Relaxed surfaces of Nb2Se (C2/m)

Miller indices refer to the conventional cell with roughly a = 14.0 Å, b = 3.4 Å, c = 9.3 Å, beta = 91.8°. A slab's termination, or an adsorbate's site, needn't be the most stable one. Unless it was free, the lattice is the bulk crystal's, which may come from another functional.

A (100) slab (16 Nb and 8 Se atoms), relaxed in r2SCAN:
24
Lattice="3.4336 0 0 0 9.3504 0 0 0 26.6645" pbc="T T F"
Se 0 7.38 7.359
Nb 1.717 5.363 7.534
Nb 0 3.187 7.817
Se 1.717 1.148 8.196
Nb 1.717 8.11 9.333
Nb 0 5.708 9.707
Nb 1.717 3.414 9.965
Nb 0 1.022 10.255
Se 0 7.971 11.334
Nb 1.717 6.015 12.134
Se 1.717 1.678 12.25
Nb 0 3.677 12.167
Se 1.717 7.673 14.415
Nb 1.717 3.335 14.531
Nb 0 5.674 14.498
Se 0 1.38 15.33
Nb 0 8.328 16.41
Nb 1.717 5.937 16.699
Nb 0 3.643 16.958
Nb 1.717 1.24 17.331
Se 1.717 8.203 18.469
Nb 0 6.164 18.848
Nb 1.717 3.988 19.13
Se 0 1.97 19.306

A (311) slab (32 Nb and 16 Se atoms), relaxed in r2SCAN:
48
Lattice="8.7084 0 0 1.7126 9.8125 0 0 0 24.8744" pbc="T T F"
Se 3.926 9.197 7.111
Se 5.852 0.044 7.7
Nb 10.133 9.808 8.09
Nb 8.742 7.348 8.222
Nb 2.76 7.298 8.323
Nb 5.895 7.817 8.455
Se 8.899 2.628 8.576
Nb 7.603 4.998 8.872
Nb 4.815 5.225 8.967
Nb 1.791 4.705 9.069
Nb 6.412 2.229 9.185
Se 3.849 2.806 9.354
Se 2.148 8.968 10.344
Nb 8.165 9.267 10.252
Se 5.484 9.06 10.649
Nb 9.629 6.59 10.77
Nb 6.814 6.642 10.908
Nb 3.864 6.854 10.923
Nb 8.607 3.796 11.319
Nb 5.642 4.072 11.333
Nb 2.798 4.143 11.534
Se 7.058 1.645 11.588
Nb 4.435 1.507 11.712
Se 1.823 1.81 12.133
Se 8.598 8.003 12.741
Nb 5.986 8.306 13.162
Nb 7.623 5.67 13.34
Se 3.363 8.168 13.287
Nb 4.779 5.741 13.541
Nb 1.814 6.017 13.556
Nb 6.557 2.959 13.952
Nb 3.607 3.171 13.966
Nb 0.792 3.222 14.105
Se 4.937 0.752 14.226
Se 8.273 0.844 14.53
Nb 2.256 0.545 14.622
Se 6.572 7.006 15.521
Nb 4.009 7.584 15.689
Nb 8.63 5.108 15.806
Nb 5.606 4.587 15.908
Nb 2.818 4.815 16.002
Se 1.522 7.184 16.299
Nb 4.526 1.996 16.419
Nb 7.661 2.515 16.551
Nb 1.679 2.464 16.653
Nb 0.288 0.005 16.784
Se 4.569 9.769 17.175
Se 6.495 0.616 17.764

A (11-2) slab (32 Nb and 16 Se atoms), relaxed in r2SCAN:
48
Lattice="7.2289 0 0 -2.0141 11.425 0 0 0 25.2592" pbc="T T F"
Se 3.151 4.589 7.187
Se 4.82 1.08 7.739
Se -0.897 6.643 7.973
Nb 3.757 7.118 7.98
Nb 3.44 9.965 8.026
Nb 1.25 5.276 8.667
Nb 1.208 8.105 8.698
Nb 2.755 2.472 8.757
Nb 0.741 10.953 8.754
Nb -1.46 8.913 9.261
Nb 0.146 0.328 9.478
Se 0.322 2.989 9.576
Se 2.936 6.491 10.24
Nb 4.63 0.702 10.44
Nb 3.128 9.223 10.512
Se 4.247 3.304 10.675
Nb 0.526 7.181 11.2
Nb 2.015 1.484 11.317
Nb 1.85 4.371 11.314
Nb 0.35 10.054 11.269
Se 5.411 8.213 11.772
Nb 6.471 2.275 12.098
Nb 4.969 10.829 12.058
Se -0.486 4.973 12.34
Se 2.006 8.467 12.919
Nb 3.781 2.611 13.202
Nb 2.278 11.166 13.161
Se 3.339 5.228 13.487
Nb 1.52 0.532 13.942
Nb -0.329 9.07 13.945
Nb 1.17 3.386 13.99
Nb 0.994 6.259 14.059
Se 4.503 10.136 14.585
Nb 5.622 4.217 14.747
Nb 6.134 1.313 14.819
Se 5.814 6.949 15.02
Se 1.198 10.451 15.683
Nb 3.389 1.687 15.781
Nb 2.981 4.527 15.998
Nb 0.78 2.487 16.505
Nb -1.234 10.969 16.502
Nb 0.313 5.336 16.561
Nb 0.271 8.164 16.592
Nb 5.31 3.476 17.233
Nb 4.992 6.323 17.279
Se 2.417 6.797 17.286
Se 5.943 0.935 17.52
Se 5.598 8.851 18.072

A (31-2) slab (40 Nb and 20 Se atoms), relaxed in r2SCAN:
60
Lattice="8.7084 0 0 4.3288 10.7428 0 0 0 25.3803" pbc="T T F"
Se 2.734 3.267 7.084
Se 6.751 4.162 7.132
Se 4.681 0.013 7.791
Nb 9.068 3.359 7.86
Nb 5.421 6.286 7.859
Nb 8.312 6.177 8.019
Nb 4.416 8.882 8.025
Nb 10.224 8.492 8.07
Nb 7.21 8.742 8.081
Se 8.345 0.778 8.222
Nb 2.236 0.904 8.23
Nb 2.559 5.86 8.207
Se 9.722 4.646 9.941
Nb 7.068 4.628 9.97
Se 4.433 5.136 9.971
Nb 3.449 7.585 10.238
Nb 11.07 10.306 10.236
Nb 6.261 7.413 10.256
Nb 8.176 10.012 10.334
Nb 9.275 7.33 10.376
Nb 5.31 10.16 10.352
Nb 8.908 2.204 10.458
Se 2.847 1.694 10.588
Se 6.271 2.162 10.7
Se 7.635 6 12.195
Se 11.127 6.583 12.417
Nb 5.033 6.004 12.482
Nb 4.693 0.919 12.602
Nb 10.11 8.992 12.606
Nb 7.648 0.754 12.714
Nb 4.262 8.815 12.666
Nb 1.8 0.577 12.774
Nb 7.217 8.65 12.778
Nb 6.877 3.565 12.899
Se 9.492 2.986 12.964
Se 4.275 3.569 13.185
Se 5.639 7.407 14.681
Se 9.063 7.875 14.792
Nb 3.002 7.365 14.923
Nb 2.635 2.239 15.004
Nb 10.929 10.152 15.029
Nb 8.063 10.299 15.046
Nb 8.461 1.984 15.142
Nb 5.649 2.156 15.124
Nb 5.168 10.006 15.144
Se 7.477 4.433 15.41
Se 2.188 4.923 15.44
Nb 4.842 4.941 15.41
Nb 9.674 8.665 17.15
Nb 9.351 3.709 17.173
Se 3.565 8.791 17.158
Nb 4.7 0.827 17.3
Nb 1.686 1.077 17.311
Nb 7.494 0.687 17.356
Nb 3.598 3.392 17.362
Nb 6.489 3.283 17.522
Nb 2.842 6.21 17.52
Se 7.229 9.556 17.59
Se 5.159 5.407 18.249
Se 9.176 6.302 18.296

A (51-2) slab (48 Nb and 24 Se atoms), relaxed in r2SCAN:
72
Lattice="11.0903 0 0 5.5252 10.1793 0 0 0 26.7995" pbc="T T F"
Se 12.735 3.848 7.717
Nb 6.037 2.301 7.798
Nb 4.545 4.582 8.046
Se 14.689 7.162 8.121
Se 6.616 9.855 8.068
Nb 15.241 9.719 8.309
Nb 8.676 2.179 8.634
Nb 7.388 4.604 8.667
Nb 6.143 7.336 8.815
Se 8.863 6.845 8.976
Nb 10.415 4.696 9.107
Se 4.75 0.632 9.342
Nb 11.488 2.163 9.322
Nb 3.313 2.792 9.613
Nb 13.086 5.487 9.81
Nb 7.239 0.342 10.141
Se 12.119 7.911 10.347
Nb 6.048 2.957 10.398
Nb 4.776 5.517 10.527
Se 9.816 0.561 10.627
Nb 14.735 8.184 10.614
Nb 7.614 5.681 11.098
Nb 8.921 3.134 11.187
Se 6.213 7.911 11.331
Se 1.975 1.432 11.398
Nb 10.401 6.25 11.626
Nb 11.746 3.701 11.697
Nb 4.557 1.116 12.084
Nb 3.409 3.8 12.338
Se 9.454 8.722 12.334
Se 7.135 1.455 12.495
Nb 13.207 6.381 12.48
Nb 12.018 9.069 12.771
Nb 4.894 6.45 13.139
Nb 6.235 3.949 13.155
Se 14.633 8.7 13.325
Se 10.416 2.343 13.475
Nb 7.723 7.093 13.645
Nb 9.064 4.592 13.66
Nb 1.94 1.974 14.028
Nb 11.841 4.662 14.32
Se 6.823 9.587 14.304
Se 4.504 2.321 14.465
Nb 10.549 7.243 14.461
Nb 9.401 9.927 14.715
Nb 13.302 7.342 15.103
Nb 3.557 4.793 15.173
Se 11.982 9.611 15.401
Se 7.745 3.132 15.469
Nb 5.037 7.909 15.612
Nb 6.343 5.362 15.701
Se 9.707 0.302 16.173
Nb 10.313 2.859 16.185
Nb 9.182 5.525 16.273
Nb 7.91 8.086 16.402
Se 1.839 3.132 16.453
Nb 1.194 0.522 16.658
Nb 11.962 5.556 16.99
Nb 10.645 8.251 17.186
Se 3.683 0.231 17.457
Nb 13.56 8.88 17.477
Nb 3.543 6.347 17.693
Se 5.095 4.198 17.824
Nb 7.815 3.707 17.985
Nb 6.57 6.439 18.133
Nb 5.282 8.864 18.166
Nb 9.807 1.324 18.491
Se 7.341 1.188 18.731
Se 10.359 3.881 18.679
Nb 9.413 6.461 18.754
Nb 7.92 8.742 19.002
Se 12.313 7.195 19.083

A (11-1) slab (32 Nb and 16 Se atoms), relaxed in r2SCAN with the first 20 atoms held:
48
Lattice="7.2289 0 0 -1.1987 9.8885 0 0 0 27.6309" pbc="T T F"
Se 3.834 9.816 11.473
Nb 1.629 7.946 11.551
Nb -0.625 5.779 11.72
Se 3.633 3.27 11.822
Nb 2.682 0.876 12.406
Nb 6.115 8.504 12.518
Nb 3.882 5.758 12.893
Nb 1.286 3.498 13.006
Se 0.334 1.104 13.59
Nb 3.394 8.484 13.692
Se 6.163 4.446 13.939
Nb 1.139 6.316 13.861
Se 4.217 1.021 14.624
Nb 0.813 9.039 14.702
Nb 5.788 6.872 14.871
Se 2.818 4.363 14.973
Nb 1.866 1.969 15.557
Nb 5.3 9.597 15.669
Nb 3.067 6.851 16.045
Nb 0.47 4.591 16.157
Se 3.087 1.561 7.581
Nb 5.005 6.07 7.65
Nb 2.938 4.126 7.88
Se 4.589 8.622 8.091
Nb 2.441 6.873 8.535
Nb 0.23 4.885 8.6
Nb 2.34 9.553 9.334
Nb -0.28 7.377 9.441
Nb 4.682 4.725 9.848
Nb 2.173 2.502 9.858
Se -0.032 9.88 10.364
Nb 4.253 7.441 10.512
Se -0.226 3.298 10.639
Nb 1.948 5.236 10.739
Se 6.65 2.243 16.599
Nb 2.577 9.603 16.86
Nb 0.35 7.384 16.976
Se 5.276 5.499 17.072
Nb 1.123 0.235 17.751
Se 3.264 1.957 18.127
Nb 5.028 8.011 18.096
Se 1.912 5.455 18.282
Nb 0.959 3.007 18.476
Nb 5.736 0.947 18.56
Nb 2.549 7.926 18.883
Nb -0.567 5.636 19.131
Se 6.174 3.233 19.977
Se 4.736 6.876 20.374

A (110) slab (32 Nb and 16 Se atoms), relaxed in r2SCAN:
48
Lattice="7.2289 0 0 -0.3832 9.3425 0 0 0 28.6311" pbc="T T F"
Se 6.171 7.238 7.169
Nb 1.124 6.083 8.222
Se 4.979 1.409 8.545
Nb 3.617 3.729 8.683
Nb 4.137 8.105 8.763
Nb 5.776 5.625 9.127
Nb 1.035 3.817 9.521
Se 1.681 8.113 9.673
Nb 2.953 1.189 10.119
Nb 3.275 5.865 10.285
Nb 5.455 3.29 10.721
Se 5.602 7.697 10.773
Se 0.55 1.729 11.074
Nb 0.551 6.057 11.307
Nb 2.764 3.514 11.796
Nb 3.187 8.174 11.878
Se 4.473 1.268 12.186
Nb 5.08 5.634 12.403
Nb 0.182 3.652 12.912
Se 0.857 7.998 13.144
Nb 2.07 1.149 13.281
Nb 2.482 5.769 13.532
Nb 4.687 3.254 14.032
Se 4.658 7.59 14.093
Se 6.97 1.652 14.539
Nb 6.941 5.988 14.6
Nb 1.918 3.473 15.1
Nb 2.329 8.094 15.35
Se 3.543 1.244 15.487
Nb 4.218 5.59 15.719
Nb 6.549 3.608 16.228
Se -0.073 7.975 16.445
Nb 1.213 1.069 16.753
Nb 1.635 5.728 16.835
Nb 3.849 3.185 17.324
Se 3.849 7.513 17.557
Se 6.026 1.546 17.858
Nb 6.173 5.952 17.91
Nb 1.125 3.378 18.347
Nb 1.446 8.053 18.512
Se 2.718 1.13 18.958
Nb 3.365 5.425 19.11
Nb 5.852 3.617 19.504
Nb 0.262 1.137 19.868
Nb 0.782 5.513 19.948
Se 6.649 7.833 20.086
Nb 3.275 3.159 20.409
Se 5.457 2.004 21.462

A (510) slab (40 Nb and 20 Se atoms), relaxed in r2SCAN:
60
Lattice="9.3504 0 0 0.2963 11.0863 0 0 0 25.3158" pbc="T T F"
Se 8.121 7.119 7.593
Nb 5.427 0.72 7.717
Se 7.563 2.167 7.877
Se 2.154 8.852 8.015
Nb 3.938 4.887 8.054
Se 1.428 3.986 8.316
Nb 8.229 4.636 8.35
Nb 6.26 8.982 8.475
Nb 1.254 6.535 8.608
Nb 3.435 2.094 8.746
Nb 5.981 6.18 9.108
Nb 3.908 10.363 9.208
Nb 5.773 3.31 9.412
Nb 3.752 7.553 9.838
Se 8.293 9.828 9.836
Se 1.565 0.667 10.181
Nb 8.364 7.153 10.283
Nb 5.969 0.504 10.351
Nb 3.416 4.766 10.615
Nb 1.361 9.144 10.62
Se 7.753 4.577 10.826
Se 1.443 6.53 11.132
Nb 5.985 8.832 11.126
Nb 3.621 1.931 11.406
Nb 5.727 6.037 11.837
Se 7.928 1.398 12.028
Nb 3.682 10.251 12.023
Se 1.606 3.296 12.392
Nb 5.981 3.176 12.493
Nb 8.356 9.912 12.516
Nb 0.994 0.722 12.799
Nb 3.369 7.458 12.823
Se 7.744 7.338 12.924
Nb 5.668 0.383 13.293
Se 1.422 9.236 13.288
Nb 3.623 4.597 13.479
Nb 5.73 8.704 13.91
Nb 3.366 1.802 14.19
Se 7.907 4.105 14.183
Se 1.598 6.057 14.49
Nb 7.989 1.49 14.696
Nb 5.934 5.868 14.701
Nb 0.986 3.481 15.033
Nb 3.381 10.131 14.964
Se 7.785 9.967 15.135
Se 1.057 0.806 15.48
Nb 5.598 3.081 15.477
Nb 3.577 7.324 15.904
Nb 5.442 0.271 16.108
Nb 3.369 4.454 16.208
Nb 5.915 8.54 16.569
Nb 8.096 4.099 16.708
Nb 3.091 1.653 16.841
Nb 1.122 5.999 16.966
Se 7.922 6.648 17
Se 7.196 1.783 17.3
Nb 5.412 5.747 17.262
Se 1.787 8.468 17.438
Nb 3.924 9.915 17.599
Se 1.23 3.515 17.723

A (310) slab (32 Nb and 16 Se atoms), relaxed in r2SCAN:
48
Lattice="8.7084 0 0 -0.3181 9.345 0 0 0 24.5745" pbc="T T F"
Se -0.216 7.421 7.177
Nb 2.91 3.899 7.608
Nb 5.669 3.711 7.655
Nb -0.082 3.439 7.782
Se 3.501 8.028 7.762
Se 6.947 1.375 7.93
Nb 6.096 8.176 7.984
Nb 4.441 1.17 8.633
Se 1.872 1.733 8.647
Nb 7.592 5.671 8.771
Nb 1.84 6.052 8.876
Nb 4.724 5.857 8.991
Nb 6.555 3.285 10.161
Nb 3.626 3.512 10.158
Nb 0.788 3.653 10.231
Se 6.624 7.633 10.355
Nb 3.996 8.188 10.42
Se 1.354 8 10.667
Se 5.053 1.27 11.124
Nb 2.423 1.111 11.294
Se 8.518 1.61 11.532
Nb -0.199 6.005 11.629
Nb 5.53 5.594 11.661
Nb 2.71 5.776 11.659
Nb 4.528 3.202 12.946
Nb 1.619 3.431 12.916
Nb 7.507 3.613 12.914
Se 4.519 7.597 13.043
Nb 1.906 8.096 13.28
Se 7.985 7.937 13.45
Se 2.975 1.207 13.907
Nb 0.333 1.019 14.155
Se 6.413 1.573 14.22
Nb 3.541 5.554 14.344
Nb 0.703 5.695 14.416
Nb 6.482 5.922 14.413
Nb 8.313 3.349 15.583
Nb 2.489 3.155 15.699
Nb 5.445 3.536 15.804
Se 2.457 7.473 15.928
Nb -0.113 8.036 15.941
Nb 6.941 1.03 16.59
Se 6.09 7.832 16.645
Se 0.828 1.178 16.813
Nb 4.41 5.768 16.792
Nb 7.368 5.495 16.919
Nb 1.419 5.308 16.966
Se 4.545 1.786 17.397

A (511) slab (40 Nb and 20 Se atoms), relaxed in r2SCAN:
60
Lattice="9.9609 0 0 -2.6809 10.7614 0 0 0 25.0351" pbc="T T F"
Se -0.802 7.403 7.195
Se -0.589 2.405 7.84
Nb 6.742 8.577 7.838
Nb 4.124 9.532 8.09
Nb -0.358 5.054 8.2
Nb 6.882 5.936 8.216
Se 1.604 10.195 8.391
Se 2.255 5.135 8.485
Nb 4.352 6.855 8.644
Nb 1.426 7.589 8.727
Nb 7.243 3.371 8.855
Nb 4.535 4.073 9.48
Se -1.888 10.068 9.507
Nb 8.328 0.431 9.554
Nb -1.261 7.415 9.872
Nb 5.508 1.297 9.998
Nb 5.923 8.398 10.335
Se 2.997 1.977 10.452
Se -1.138 4.792 10.553
Nb 3.181 9.213 10.558
Nb 0.362 10.081 10.816
Nb 6.301 5.659 10.886
Se 1.035 7.545 11.237
Nb 3.429 6.366 11.31
Se 9.486 1.748 11.619
Nb 7.077 2.942 11.644
Nb 4.22 3.671 12.125
Nb -2.439 10.045 12.136
Nb 7.36 0.096 12.374
Se 7.591 7.368 12.435
Se 1.742 4.379 12.601
Nb 4.655 0.889 12.661
Nb 1.812 1.702 12.899
Nb 5.113 8.076 12.91
Nb 2.257 8.805 13.391
Se -0.152 9.999 13.416
Nb 5.905 5.381 13.725
Se 8.298 4.202 13.798
Nb 3.033 6.087 14.149
Nb 8.971 1.666 14.219
Nb 6.153 2.534 14.477
Se 0.511 6.955 14.482
Se 6.337 9.77 14.583
Nb 3.41 3.348 14.7
Nb 3.825 10.449 15.037
Nb 0.633 4.331 15.163
Nb 3.686 0.554 15.481
Se 1.261 1.679 15.528
Nb 4.798 7.674 15.555
Nb 2.09 8.376 16.18
Nb 7.907 4.158 16.308
Nb 4.982 4.892 16.392
Se 7.73 1.552 16.644
Se 7.079 6.611 16.55
Nb 2.451 5.811 16.819
Nb -0.27 6.693 16.835
Nb 5.21 2.214 16.945
Nb 2.592 3.169 17.197
Se -0.039 9.342 17.195
Se 0.175 4.344 17.84
